Relaxed structures from a DFT study of Ta on Mo's site beside an adatom of H in free-standing monolayer 2H-MoSe2

They can include metastable forms and reference structures, such as a clean host or a free molecule. Learned potentials proposed many of the starting structures, and made any amorphous part.

A slab (HMo35Se72Ta, charge -2), relaxed in HSE06:
109
Lattice="19.6876 0 0 -9.8438 17.05 0 0 0 19" pbc="T T F"
Se 6.547 7.57 7.25
Se 9.844 7.573 7.241
Se 13.141 7.57 7.249
Se 8.164 10.403 7.214
Se 11.524 10.402 7.213
Se 0 1.926 7.268
Se 3.276 1.89 7.286
Se 6.558 1.886 7.276
Se 9.844 1.886 7.27
Se 13.129 1.886 7.276
Se 16.411 1.89 7.286
Se -1.64 4.745 7.273
Se 1.641 4.745 7.273
Se 4.915 4.734 7.267
Se 8.198 4.729 7.258
Se 11.49 4.729 7.258
Se 14.773 4.734 7.267
Se -3.273 7.583 7.267
Se 0 7.584 7.274
Se 3.274 7.583 7.267
Se -4.913 10.425 7.27
Se -1.638 10.423 7.279
Se 1.638 10.423 7.28
Se 4.913 10.425 7.27
Se -6.583 13.268 7.315
Se -3.291 13.26 7.291
Se 0 13.258 7.284
Se 3.291 13.26 7.292
Se 6.583 13.269 7.315
Se 9.844 13.285 7.305
Se -8.179 16.063 7.301
Se -4.918 16.092 7.287
Se -1.64 16.094 7.281
Se 1.641 16.094 7.281
Se 4.918 16.092 7.287
Se 8.179 16.063 7.302
Mo 9.844 11.318 8.792
Mo 3.313 0.007 8.939
Mo 16.375 0.008 8.939
Mo 4.923 2.847 8.923
Mo 8.204 2.841 8.915
Mo 11.484 2.841 8.915
Mo 14.765 2.847 8.923
Mo -1.651 2.869 8.932
Mo 1.651 2.869 8.932
Mo -3.281 5.694 8.919
Mo 0 5.695 8.924
Mo 3.281 5.695 8.919
Mo 6.56 5.684 8.907
Mo 9.844 5.681 8.896
Mo 13.128 5.684 8.907
Mo -4.917 8.523 8.911
Mo -1.639 8.528 8.924
Mo 1.639 8.528 8.924
Mo 4.917 8.523 8.911
Mo 8.193 8.52 8.882
Mo 11.495 8.52 8.882
Mo 6.559 11.348 8.918
Mo 13.128 11.348 8.918
Mo -3.277 11.36 8.931
Mo 0 11.364 8.933
Mo 3.278 11.36 8.932
Mo -4.919 14.209 8.948
Mo -1.639 14.203 8.934
Mo 1.639 14.203 8.934
Mo 4.92 14.21 8.948
Mo -3.274 17.044 8.931
Mo 0 17.045 8.926
Mo 3.274 17.044 8.931
Ta 0 0.012 8.96
Mo 8.23 14.188 9.008
Mo 11.458 14.188 9.007
Se 9.844 7.587 10.528
Se 8.245 10.43 10.527
Se 11.443 10.43 10.527
Se 3.286 1.908 10.577
Se 6.566 1.899 10.569
Se 9.844 1.899 10.566
Se 13.122 1.899 10.569
Se 16.401 1.908 10.578
Se 0 1.955 10.614
Se 4.926 4.745 10.565
Se 8.207 4.744 10.554
Se 11.481 4.744 10.554
Se 14.762 4.745 10.564
Se -1.646 4.756 10.576
Se 1.646 4.756 10.576
Se -3.286 7.583 10.569
Se 0 7.583 10.575
Se 3.286 7.583 10.569
Se 6.572 7.585 10.551
Se 13.116 7.585 10.551
Se -4.928 10.407 10.57
Se -1.64 10.415 10.581
Se 1.64 10.415 10.582
Se 4.929 10.407 10.57
Se -6.549 13.226 10.598
Se 6.549 13.226 10.598
Se -3.278 13.253 10.585
Se 0 13.257 10.583
Se 3.278 13.253 10.586
Se -8.157 16.113 10.631
Se -4.908 16.106 10.593
Se -1.636 16.101 10.58
Se 1.636 16.101 10.58
Se 4.908 16.106 10.593
Se 8.157 16.113 10.631
Se 9.844 13.402 10.836
H 9.845 14.654 11.787

A slab (HMo35Se72Ta, charge -2), relaxed in HSE06:
109
Lattice="19.6876 0 0 -9.8438 17.05 0 0 0 19" pbc="T T F"
Se 9.838 1.892 7.248
Se 13.123 1.894 7.234
Se 16.409 1.928 7.208
Se 11.485 4.743 7.25
Se 14.769 4.753 7.243
Se 1.619 16.09 7.235
Se 4.87 16.067 7.194
Se 0.007 1.903 7.275
Se 3.276 1.892 7.282
Se 6.557 1.892 7.265
Se -1.635 4.742 7.262
Se 1.642 4.74 7.275
Se 4.918 4.739 7.271
Se 8.2 4.739 7.261
Se -3.278 7.585 7.259
Se 0.001 7.58 7.268
Se 3.281 7.584 7.271
Se 6.561 7.585 7.271
Se 9.843 7.585 7.266
Se 13.127 7.584 7.26
Se -4.921 10.422 7.266
Se -1.642 10.418 7.264
Se 1.638 10.416 7.267
Se 4.926 10.429 7.278
Se 8.201 10.429 7.278
Se 11.487 10.425 7.272
Se 3.276 13.247 7.257
Se -6.567 13.259 7.281
Se -3.286 13.257 7.266
Se -0.008 13.251 7.255
Se 6.582 13.268 7.302
Se 9.833 13.277 7.313
Se -8.196 16.089 7.295
Se -4.921 16.097 7.269
Se -1.647 16.095 7.255
Se 8.187 16.065 7.27
Mo 16.334 0.013 8.782
Mo 3.313 0 8.929
Mo 4.926 2.844 8.919
Mo 8.205 2.84 8.905
Mo 11.483 2.841 8.888
Mo 1.655 2.862 8.932
Mo 14.77 2.853 8.875
Mo 18.035 2.856 8.909
Mo -3.283 5.694 8.904
Mo -0.002 5.694 8.919
Mo 3.282 5.694 8.921
Mo 6.563 5.686 8.915
Mo 9.846 5.684 8.906
Mo 13.129 5.685 8.901
Mo -4.917 8.526 8.912
Mo -1.641 8.529 8.915
Mo 1.637 8.529 8.92
Mo 4.919 8.53 8.921
Mo 8.204 8.527 8.92
Mo 11.49 8.524 8.915
Mo -6.552 11.36 8.924
Mo -3.278 11.363 8.916
Mo -0.004 11.365 8.913
Mo 3.271 11.364 8.918
Mo 6.562 11.362 8.935
Mo 9.85 11.353 8.928
Mo -4.915 14.203 8.923
Mo -1.64 14.203 8.908
Mo 1.63 14.202 8.898
Mo 4.899 14.216 8.9
Mo -3.273 17.043 8.912
Mo -0.003 17.044 8.896
Mo 3.263 17.035 8.87
Mo -8.186 14.182 8.954
Mo 8.221 14.213 8.998
Ta 9.817 17.035 8.99
Se 16.404 1.84 10.511
Se 9.854 1.891 10.544
Se 13.135 1.885 10.517
Se 11.491 4.727 10.546
Se 14.77 4.723 10.546
Se 1.645 16.102 10.541
Se 4.937 16.127 10.519
Se 3.289 1.898 10.573
Se 6.571 1.892 10.559
Se -0.006 1.953 10.61
Se -1.653 4.738 10.559
Se 4.924 4.739 10.566
Se 8.209 4.733 10.556
Se 1.642 4.753 10.574
Se -3.281 7.576 10.56
Se -0.005 7.582 10.569
Se 3.279 7.585 10.57
Se 6.563 7.578 10.566
Se 9.849 7.573 10.56
Se 13.131 7.57 10.558
Se -4.913 10.412 10.568
Se -1.64 10.419 10.565
Se 1.633 10.422 10.569
Se 4.913 10.422 10.573
Se 8.205 10.414 10.579
Se 11.495 10.408 10.574
Se -6.54 13.244 10.587
Se 9.863 13.236 10.602
Se -3.272 13.257 10.565
Se 0.001 13.262 10.557
Se 3.272 13.271 10.554
Se 6.526 13.26 10.584
Se -8.145 16.084 10.618
Se -4.9 16.099 10.574
Se -1.63 16.1 10.556
Se 8.294 15.996 10.857
H 9.36 15.326 11.806

A slab (HMo35Se72Ta), relaxed in r2SCAN+rVV10:
109
Lattice="19.822 0 0 -9.911 17.1663 0 0 0 19" pbc="T T F"
Se 3.316 1.908 7.847
Se 6.611 1.907 7.847
Se 9.907 1.908 7.844
Se 13.202 1.911 7.84
Se 16.48 1.931 7.821
Se 0.026 1.955 7.81
Se -1.654 4.774 7.841
Se 1.661 4.78 7.846
Se 4.957 4.771 7.848
Se 8.257 4.769 7.847
Se 11.558 4.772 7.845
Se 14.858 4.78 7.842
Se -3.303 7.63 7.847
Se 0.001 7.629 7.847
Se 3.305 7.633 7.845
Se 6.607 7.629 7.847
Se 9.909 7.629 7.847
Se 13.212 7.633 7.846
Se -4.952 10.488 7.847
Se -1.649 10.489 7.846
Se 1.653 10.489 7.846
Se 4.953 10.485 7.843
Se 8.258 10.486 7.846
Se 11.565 10.488 7.847
Se -6.6 13.344 7.847
Se -3.3 13.349 7.846
Se 0.002 13.349 7.844
Se 6.603 13.337 7.841
Se 9.917 13.34 7.844
Se 3.305 13.35 7.843
Se -8.228 16.196 7.823
Se -4.945 16.211 7.846
Se -1.648 16.21 7.845
Se 1.652 16.212 7.843
Se 4.951 16.213 7.838
Se 8.233 16.168 7.808
Mo 3.323 0.004 9.504
Mo 9.914 0 9.501
Mo 13.215 0.002 9.499
Mo 16.503 -0.001 9.498
H 18.113 0.987 9.496
Mo -1.659 2.876 9.501
Mo 1.677 2.879 9.504
Mo 4.962 2.863 9.505
Mo 8.26 2.862 9.504
Mo 11.557 2.863 9.501
Mo 14.846 2.873 9.499
Mo -0.001 5.721 9.504
Mo 3.307 5.731 9.505
Mo 6.608 5.723 9.505
Mo 9.909 5.723 9.504
Mo 13.21 5.727 9.503
Mo 16.516 5.722 9.502
Mo -4.955 8.581 9.504
Mo -1.65 8.582 9.504
Mo 1.654 8.582 9.504
Mo 4.954 8.583 9.504
Mo 8.258 8.581 9.504
Mo 11.561 8.582 9.504
Mo -6.602 11.438 9.504
Mo -3.3 11.441 9.504
Mo 0.002 11.443 9.503
Mo 3.306 11.443 9.502
Mo 6.601 11.435 9.502
Mo 9.911 11.438 9.503
Mo -4.95 14.302 9.504
Mo -1.647 14.303 9.503
Mo 1.654 14.304 9.5
Mo 4.957 14.307 9.499
Mo 8.257 14.275 9.5
Mo 11.568 14.287 9.503
Ta -9.899 17.16 9.5
Mo -3.294 17.164 9.504
Se 3.315 1.908 11.162
Se 6.612 1.906 11.162
Se 9.909 1.907 11.16
Se 13.204 1.909 11.159
Se 16.48 1.929 11.176
Se 0.023 1.953 11.192
Se -1.656 4.771 11.163
Se 1.66 4.779 11.163
Se 4.957 4.771 11.163
Se 8.258 4.769 11.162
Se 11.559 4.77 11.16
Se 14.858 4.777 11.16
Se -3.303 7.629 11.161
Se 0.001 7.629 11.161
Se 3.305 7.634 11.164
Se 6.607 7.63 11.162
Se 9.909 7.629 11.162
Se 13.212 7.632 11.162
Se -4.951 10.487 11.162
Se -1.648 10.489 11.162
Se 1.654 10.491 11.16
Se 4.953 10.488 11.162
Se 8.257 10.488 11.161
Se 11.564 10.488 11.161
Se -6.602 13.345 11.161
Se -3.298 13.349 11.161
Se 6.603 13.339 11.159
Se 9.915 13.342 11.16
Se 0.004 13.35 11.16
Se 3.306 13.352 11.157
Se -8.231 16.197 11.182
Se -4.945 16.211 11.162
Se -1.645 16.21 11.161
Se 1.654 16.212 11.157
Se 4.952 16.214 11.158
Se 8.232 16.169 11.19

A slab (HMo35Se72Ta), relaxed in HSE06:
109
Lattice="19.6876 0 0 -9.8438 17.05 0 0 0 19" pbc="T T F"
Se 0.022 1.948 7.816
Se 6.566 1.893 7.849
Se 9.84 1.894 7.848
Se 13.112 1.897 7.847
Se 16.368 1.917 7.832
Se -1.645 4.745 7.845
Se 1.649 4.749 7.849
Se 4.923 4.739 7.85
Se 8.201 4.737 7.849
Se 11.479 4.739 7.849
Se 14.757 4.746 7.848
Se -3.281 7.579 7.85
Se 3.283 7.582 7.847
Se 6.561 7.578 7.849
Se 9.841 7.578 7.849
Se 13.122 7.582 7.848
Se -4.917 10.417 7.849
Se -1.637 10.418 7.849
Se 1.642 10.419 7.85
Se 4.919 10.415 7.847
Se 8.201 10.415 7.85
Se 11.486 10.417 7.85
Se 6.557 13.247 7.848
Se -6.555 13.252 7.85
Se -3.276 13.258 7.849
Se 0.003 13.258 7.848
Se 3.283 13.26 7.85
Se -8.166 16.082 7.822
Se -4.909 16.101 7.849
Se -1.635 16.099 7.848
Se 1.64 16.102 7.849
Se 4.914 16.103 7.845
Se 8.169 16.058 7.816
Se 3.292 1.895 7.851
Se 0.001 7.578 7.85
Se 9.849 13.251 7.851
Mo 3.305 0.004 9.5
Mo 9.846 0 9.499
Mo 13.123 0.002 9.499
Mo 16.382 -0.002 9.5
H 17.98 0.985 9.502
Mo 4.929 2.844 9.499
Mo 8.204 2.842 9.499
Mo 11.477 2.843 9.499
Mo -1.651 2.864 9.5
Mo 1.666 2.862 9.5
Mo 14.744 2.854 9.499
Mo -0.002 5.683 9.5
Mo 3.284 5.693 9.5
Mo 6.562 5.684 9.499
Mo 9.841 5.684 9.499
Mo 13.12 5.689 9.499
Mo 16.403 5.685 9.5
Mo -4.922 8.523 9.499
Mo -1.639 8.524 9.5
Mo 1.642 8.525 9.5
Mo 4.92 8.525 9.5
Mo 8.202 8.523 9.5
Mo 11.483 8.524 9.499
Mo -6.556 11.359 9.5
Mo -3.277 11.363 9.499
Mo 0.002 11.365 9.499
Mo 3.283 11.365 9.5
Mo 6.555 11.358 9.5
Mo 9.844 11.36 9.5
Mo -4.914 14.204 9.499
Mo -1.635 14.206 9.499
Mo 1.642 14.207 9.499
Mo 4.922 14.21 9.5
Mo 8.199 14.176 9.5
Mo 11.492 14.188 9.5
Ta -9.826 17.04 9.5
Mo -3.27 17.048 9.499
Se 3.293 1.895 11.149
Se 6.567 1.893 11.15
Se 9.84 1.894 11.15
Se 4.924 4.739 11.15
Se 8.202 4.737 11.149
Se 11.479 4.739 11.149
Se -3.281 7.579 11.15
Se 0.001 7.578 11.15
Se 6.562 7.577 11.15
Se 9.842 7.578 11.15
Se 1.642 10.419 11.15
Se 8.201 10.415 11.15
Se 11.486 10.416 11.15
Se -6.555 13.252 11.149
Se -3.276 13.258 11.15
Se 3.282 13.26 11.149
Se 9.849 13.251 11.149
Se 1.64 16.101 11.149
Se 0.021 1.947 11.184
Se 13.111 1.897 11.151
Se 16.368 1.918 11.168
Se -1.646 4.744 11.155
Se 1.649 4.748 11.152
Se 14.756 4.747 11.151
Se 3.283 7.582 11.152
Se 13.122 7.581 11.15
Se -4.917 10.416 11.15
Se -1.637 10.418 11.15
Se 4.919 10.415 11.152
Se 6.557 13.247 11.151
Se 0.003 13.259 11.15
Se -8.166 16.082 11.178
Se -4.909 16.101 11.15
Se -1.635 16.1 11.15
Se 4.913 16.102 11.155
Se 8.17 16.057 11.184

A slab (HMo35Se72Ta, charge +1, net moment 1 μB), relaxed in HSE06:
109
Lattice="19.6876 0 0 -9.8438 17.05 0 0 0 19" pbc="T T F"
Se 0.005 1.926 7.74
Se 6.561 1.896 7.734
Se 9.844 1.896 7.721
Se 13.125 1.894 7.724
Se 16.404 1.894 7.739
Se -1.643 4.739 7.734
Se 1.646 4.741 7.738
Se 4.926 4.737 7.731
Se 8.205 4.735 7.722
Se 11.483 4.736 7.719
Se 14.765 4.739 7.723
Se -3.283 7.582 7.72
Se 0.001 7.581 7.723
Se 3.283 7.578 7.724
Se 6.562 7.577 7.723
Se 9.845 7.578 7.723
Se 13.126 7.576 7.722
Se -4.921 10.421 7.725
Se -1.642 10.42 7.722
Se 1.637 10.42 7.72
Se 4.922 10.418 7.724
Se 8.207 10.416 7.731
Se 11.482 10.418 7.734
Se -6.565 13.256 7.747
Se -3.291 13.265 7.735
Se -0.002 13.263 7.722
Se 3.281 13.259 7.724
Se 6.558 13.251 7.734
Se -4.92 16.109 7.748
Se -1.639 16.102 7.725
Se 1.635 16.101 7.719
Se 4.917 16.104 7.733
Se 8.18 16.081 7.74
Se 3.285 1.891 7.758
Se 9.847 13.262 7.759
Se -8.166 16.08 7.764
Ta -0.001 0.002 9.421
Mo 3.316 0.012 9.425
Mo 6.58 0.001 9.387
Mo 9.845 0.001 9.374
Mo 16.383 0.008 9.395
Mo 8.207 2.842 9.377
Mo 11.485 2.844 9.372
Mo 14.761 2.848 9.38
Mo 1.663 2.863 9.405
Mo 4.929 2.85 9.394
Mo 18.028 2.856 9.395
Mo -3.286 5.694 9.376
Mo 0 5.696 9.382
Mo 3.287 5.692 9.382
Mo 6.569 5.685 9.377
Mo 9.845 5.684 9.373
Mo 13.122 5.681 9.372
Mo -4.922 8.527 9.374
Mo -1.642 8.525 9.373
Mo 1.642 8.528 9.374
Mo 4.921 8.527 9.375
Mo 8.202 8.518 9.377
Mo 11.487 8.519 9.377
Mo -3.279 11.364 9.378
Mo -0.001 11.369 9.373
Mo 3.277 11.362 9.374
Mo 6.56 11.357 9.381
Mo 9.841 11.359 9.393
Mo 13.131 11.353 9.387
Mo -4.923 14.209 9.397
Mo -1.64 14.208 9.378
Mo 1.64 14.209 9.373
Mo 4.916 14.204 9.382
Mo 8.186 14.176 9.404
Mo 11.496 14.171 9.423
Mo 3.267 17.046 9.376
Se 6.578 1.901 11.036
Se 9.849 1.896 11.025
Se 13.118 1.895 11.026
Se 16.386 1.904 11.042
Se 8.21 4.737 11.027
Se 11.483 4.736 11.024
Se 14.761 4.745 11.028
Se -1.652 4.76 11.034
Se 1.649 4.767 11.041
Se 4.932 4.751 11.035
Se -3.284 7.584 11.027
Se 0 7.59 11.03
Se 3.283 7.586 11.029
Se 6.561 7.577 11.028
Se 9.845 7.573 11.027
Se 13.128 7.572 11.025
Se -4.912 10.409 11.033
Se -1.637 10.418 11.026
Se 1.636 10.421 11.026
Se 4.915 10.415 11.029
Se 8.197 10.403 11.035
Se 11.486 10.402 11.036
Se 6.538 13.236 11.043
Se -3.273 13.255 11.034
Se 0.002 13.26 11.026
Se 3.273 13.255 11.028
Se -1.624 16.099 11.033
Se 1.633 16.1 11.028
Se 4.895 16.102 11.034
Se 3.303 1.919 11.061
Se -0.003 1.995 11.077
Se -6.536 13.219 11.058
Se 9.831 13.233 11.059
Se -4.873 16.103 11.057
Se 8.116 16.054 11.076
Se -8.031 16.003 11.157
H -9.454 16.831 11.281

A slab (HMo35Se72Ta), relaxed in HSE06:
109
Lattice="19.6876 0 0 -9.8438 17.05 0 0 0 19" pbc="T T F"
Se 0.019 1.946 7.162
Se 3.297 1.89 7.199
Se 6.577 1.888 7.188
Se 9.854 1.888 7.189
Se 13.131 1.888 7.2
Se 16.404 1.902 7.2
Se -1.635 4.74 7.195
Se 1.66 4.746 7.187
Se 4.935 4.732 7.188
Se 8.214 4.729 7.188
Se 11.493 4.729 7.19
Se 14.772 4.736 7.192
Se -3.27 7.576 7.187
Se 0.012 7.576 7.187
Se 3.293 7.576 7.186
Se 6.574 7.569 7.189
Se 9.854 7.569 7.19
Se 13.136 7.571 7.19
Se -4.907 10.411 7.188
Se -1.627 10.414 7.187
Se 1.653 10.415 7.187
Se 4.929 10.406 7.19
Se 8.213 10.407 7.201
Se 11.499 10.405 7.194
Se -6.545 13.245 7.197
Se 6.566 13.233 7.194
Se 9.861 13.234 7.202
Se -3.266 13.253 7.188
Se 0.013 13.254 7.187
Se 3.295 13.255 7.198
Se -8.138 16.073 7.164
Se -4.893 16.094 7.188
Se -1.625 16.094 7.187
Se 1.644 16.095 7.19
Se 4.911 16.099 7.193
Se 8.189 16.08 7.253
Ta 0.096 0.043 8.842
Mo 4.941 2.839 8.839
Mo 8.215 2.835 8.838
Mo 11.489 2.837 8.842
Mo 14.769 2.849 8.849
Mo -1.646 2.853 8.848
Mo 1.665 2.867 8.843
Mo -3.276 5.689 8.842
Mo 0.015 5.687 8.84
Mo 3.297 5.688 8.838
Mo 6.574 5.677 8.839
Mo 9.854 5.676 8.84
Mo 13.132 5.679 8.841
Mo -4.908 8.52 8.839
Mo -1.628 8.522 8.838
Mo 1.652 8.523 8.838
Mo 4.932 8.516 8.84
Mo 8.213 8.51 8.843
Mo 11.496 8.512 8.842
Mo -6.543 11.349 8.843
Mo -3.267 11.359 8.838
Mo 0.013 11.361 8.838
Mo 3.291 11.355 8.842
Mo -4.9 14.2 8.841
Mo -1.625 14.2 8.838
Mo 1.647 14.203 8.842
Mo -6.517 17.039 8.844
Mo -3.258 17.042 8.839
Mo 0.009 17.043 8.84
Mo 3.273 17.036 8.849
Mo 16.334 0.029 8.861
Mo 6.558 11.346 8.85
Mo 9.863 11.346 8.851
Mo 8.203 14.11 8.864
Mo -8.185 14.178 8.85
Mo 4.935 14.202 8.85
Se 8.189 16.082 10.371
Se 3.302 1.894 10.485
Se 6.578 1.888 10.489
Se 9.85 1.888 10.491
Se 13.122 1.893 10.494
Se 16.401 1.923 10.506
Se 0.024 1.956 10.527
Se -1.633 4.749 10.491
Se 4.935 4.732 10.489
Se 8.213 4.728 10.489
Se 11.491 4.731 10.491
Se 14.77 4.746 10.495
Se 1.662 4.752 10.493
Se -3.269 7.579 10.492
Se 0.012 7.578 10.49
Se 3.291 7.575 10.49
Se 6.571 7.565 10.491
Se 9.855 7.565 10.492
Se 13.138 7.571 10.49
Se -4.903 10.409 10.492
Se -1.627 10.414 10.488
Se 1.649 10.412 10.491
Se 4.921 10.398 10.497
Se 8.212 10.397 10.495
Se 11.506 10.398 10.496
Se -6.536 13.242 10.493
Se 6.548 13.216 10.514
Se 9.879 13.221 10.508
Se -3.263 13.251 10.49
Se 0.01 13.252 10.491
Se 3.285 13.25 10.491
Se -8.127 16.074 10.527
Se -4.886 16.094 10.495
Se -1.626 16.093 10.491
Se 1.634 16.093 10.497
Se 4.889 16.093 10.513
H 8.074 16.033 11.838

A slab (HMo35Se72Ta), relaxed in HSE06:
109
Lattice="19.6876 0 0 -9.8438 17.05 0 0 0 19" pbc="T T F"
Se 6.563 1.895 7.745
Se 4.921 4.739 7.746
Se 8.202 4.736 7.745
Se -3.281 7.579 7.749
Se 0.002 7.581 7.748
Se 3.282 7.583 7.746
Se 6.561 7.578 7.748
Se 9.841 7.576 7.747
Se 13.125 7.575 7.747
Se -4.92 10.417 7.745
Se -1.638 10.42 7.745
Se 1.643 10.421 7.749
Se -3.28 13.26 7.745
Se -8.179 16.085 7.748
Se -4.915 16.102 7.747
Se -1.637 16.101 7.744
Se -0.005 1.934 7.756
Se 3.28 1.897 7.758
Se 9.845 1.894 7.751
Se 13.128 1.891 7.771
Se 16.409 1.879 7.817
Se -1.643 4.745 7.763
Se 1.645 4.745 7.753
Se 11.484 4.733 7.751
Se 14.766 4.73 7.764
Se 4.922 10.42 7.758
Se 8.197 10.419 7.76
Se 11.482 10.417 7.752
Se -6.563 13.255 7.755
Se 0.004 13.262 7.75
Se 3.286 13.26 7.767
Se 6.56 13.259 7.786
Se 9.834 13.26 7.781
Se 1.642 16.103 7.761
Se 4.925 16.104 7.813
Se 8.166 16.083 7.806
Ta 0.019 0.015 9.438
Mo 3.309 0.004 9.407
Mo 9.838 -0.001 9.401
Mo 13.103 0.002 9.431
Mo 4.927 2.846 9.398
Mo 8.203 2.842 9.396
Mo 11.48 2.842 9.408
Mo 14.753 2.849 9.431
Mo -1.645 2.875 9.432
Mo 1.657 2.866 9.413
Mo -3.283 5.695 9.409
Mo 0.003 5.695 9.405
Mo 3.285 5.694 9.399
Mo 6.563 5.683 9.396
Mo 9.841 5.682 9.397
Mo 13.121 5.686 9.402
Mo -4.921 8.526 9.397
Mo -1.64 8.529 9.397
Mo 1.642 8.528 9.398
Mo 4.92 8.523 9.401
Mo 8.201 8.519 9.401
Mo 11.484 8.52 9.397
Mo -6.556 11.358 9.4
Mo -3.279 11.365 9.395
Mo 0 11.366 9.398
Mo 3.277 11.36 9.408
Mo 6.555 11.356 9.421
Mo 9.844 11.351 9.411
Mo -4.916 14.205 9.399
Mo -1.639 14.207 9.396
Mo 1.637 14.205 9.41
Mo 4.912 14.192 9.439
Mo 11.495 14.184 9.418
Mo -3.273 17.048 9.395
Mo 8.194 14.169 9.454
Mo 6.544 17.041 9.495
Se 6.565 1.894 11.046
Se 4.925 4.739 11.047
Se 8.2 4.736 11.046
Se 6.561 7.572 11.05
Se 9.843 7.573 11.048
Se 13.124 7.581 11.048
Se -4.916 10.417 11.048
Se -1.641 10.421 11.047
Se -3.277 13.258 11.047
Se -1.644 16.1 11.049
Se 3.295 1.9 11.052
Se 9.833 1.896 11.051
Se 13.103 1.905 11.076
Se 0.017 1.958 11.103
Se 16.402 1.972 11.088
Se 11.477 4.742 11.052
Se -1.638 4.774 11.068
Se 1.652 4.757 11.057
Se 14.756 4.76 11.062
Se -3.281 7.591 11.052
Se 0.002 7.589 11.051
Se 3.281 7.581 11.051
Se 1.633 10.415 11.053
Se 4.912 10.404 11.061
Se 8.204 10.4 11.061
Se 11.494 10.406 11.052
Se -6.545 13.246 11.056
Se 3.258 13.239 11.071
Se 6.547 13.225 11.093
Se 9.869 13.22 11.075
Se -0.008 13.256 11.052
Se -8.136 16.079 11.094
Se -4.903 16.101 11.051
Se 1.608 16.097 11.065
Se 4.825 16.062 11.101
Se 8.332 15.999 11.195
H 6.84 16.744 11.256

A slab (HMo35Se72Ta, charge -1, net moment 1 μB), relaxed in HSE06:
109
Lattice="19.6876 0 0 -9.8438 17.05 0 0 0 19" pbc="T T F"
Se 8.168 10.406 7.24
Se 11.52 10.406 7.24
Se 0 1.926 7.274
Se 3.279 1.892 7.292
Se 6.561 1.889 7.281
Se 9.844 1.889 7.277
Se 13.127 1.889 7.281
Se 16.409 1.892 7.292
Se -1.641 4.746 7.281
Se 1.641 4.746 7.281
Se 4.916 4.735 7.275
Se 8.199 4.732 7.267
Se 11.489 4.732 7.267
Se 14.772 4.735 7.275
Se -3.276 7.586 7.278
Se 0 7.586 7.283
Se 3.276 7.586 7.278
Se 6.548 7.572 7.264
Se 9.844 7.576 7.26
Se 13.14 7.572 7.264
Se -4.915 10.429 7.288
Se -1.639 10.426 7.288
Se 1.639 10.426 7.288
Se 4.916 10.429 7.288
Se -6.57 13.27 7.321
Se -3.283 13.264 7.298
Se 0 13.262 7.291
Se 3.283 13.264 7.298
Se 6.57 13.27 7.321
Se -8.173 16.068 7.303
Se -4.913 16.097 7.296
Se -1.638 16.098 7.287
Se 1.639 16.098 7.287
Se 4.914 16.097 7.296
Se 8.173 16.068 7.303
Se 9.844 13.269 7.35
Mo 3.315 0.009 8.949
Mo 9.844 -0.001 8.934
Mo 16.373 0.009 8.949
Mo 4.926 2.847 8.93
Mo 8.205 2.842 8.923
Mo 11.483 2.842 8.923
Mo 14.762 2.847 8.93
Mo -1.653 2.867 8.938
Mo 1.653 2.867 8.938
Mo -3.281 5.695 8.927
Mo 0 5.695 8.932
Mo 3.282 5.695 8.927
Mo 6.561 5.683 8.918
Mo 9.844 5.681 8.91
Mo 13.127 5.683 8.918
Mo -4.919 8.525 8.926
Mo -1.639 8.531 8.934
Mo 1.64 8.531 8.934
Mo 4.919 8.525 8.926
Mo 8.191 8.518 8.904
Mo 11.497 8.518 8.904
Mo 9.844 11.296 8.85
Mo -6.554 11.367 8.944
Mo -3.276 11.366 8.942
Mo 0 11.368 8.941
Mo 3.276 11.366 8.942
Mo 6.554 11.367 8.944
Mo -1.637 14.209 8.942
Mo 1.637 14.209 8.942
Mo -3.27 17.048 8.939
Mo 3.271 17.048 8.939
Ta 0 0.008 8.962
Mo -8.191 14.193 9.004
Mo -4.914 14.209 8.957
Mo 4.914 14.209 8.957
Mo 8.191 14.193 9.004
Se 9.844 7.58 10.548
Se 3.289 1.912 10.584
Se 6.568 1.902 10.578
Se 9.844 1.901 10.575
Se 13.12 1.902 10.578
Se 16.399 1.912 10.584
Se 0 1.951 10.619
Se 4.925 4.744 10.574
Se 8.206 4.741 10.565
Se 11.482 4.741 10.565
Se 14.763 4.744 10.574
Se -1.646 4.755 10.583
Se 1.646 4.755 10.583
Se -3.283 7.582 10.58
Se 0 7.583 10.583
Se 3.283 7.582 10.58
Se 6.566 7.576 10.567
Se 13.122 7.576 10.567
Se -4.918 10.41 10.587
Se -1.638 10.418 10.59
Se 1.638 10.418 10.59
Se 4.918 10.41 10.587
Se 8.217 10.41 10.557
Se 11.471 10.41 10.557
Se -6.535 13.239 10.617
Se 6.535 13.239 10.617
Se -3.27 13.258 10.597
Se 0 13.26 10.592
Se 3.27 13.258 10.597
Se -8.149 16.117 10.633
Se -4.901 16.111 10.601
Se -1.634 16.106 10.589
Se 1.634 16.106 10.589
Se 4.901 16.11 10.601
Se 8.149 16.117 10.633
Se 9.844 13.367 10.789
H 9.844 14.537 11.76
